Relaxed crystal structures

Nb2Si (Fddd), relaxed in r2SCAN:
{"group": "Fddd", "origin": 2, "cell": {"a": 5.061, "b": 8.768, "c": 17.636}, "sites": [["Nb", "16g", 0.125, 0.125, 0.0443], ["Nb", "16f", 0.125, 0.4569, 0.125], ["Si", "16g", 0.125, 0.125, 0.5001]]}

Nb2Si (P6222), relaxed in r2SCAN:
{"group": "P6_222", "cell": {"a": 5.061, "c": 13.223}, "sites": [["Nb", "6f", 0.5, 0, 0.1074], ["Nb", "6i", 0.1683, 0.3366, 0], ["Si", "3b", 0, 0, 0.5], ["Si", "3d", 0.5, 0, 0.5]]}

Nb2Si (P6222), relaxed in PBEsol:
{"group": "P6_222", "cell": {"a": 5.032, "c": 13.13}, "sites": [["Nb", "6f", 0.5, 0, 0.1068], ["Nb", "6i", 0.1688, 0.3376, 0], ["Si", "3b", 0, 0, 0.5], ["Si", "3d", 0.5, 0, 0.5]]}
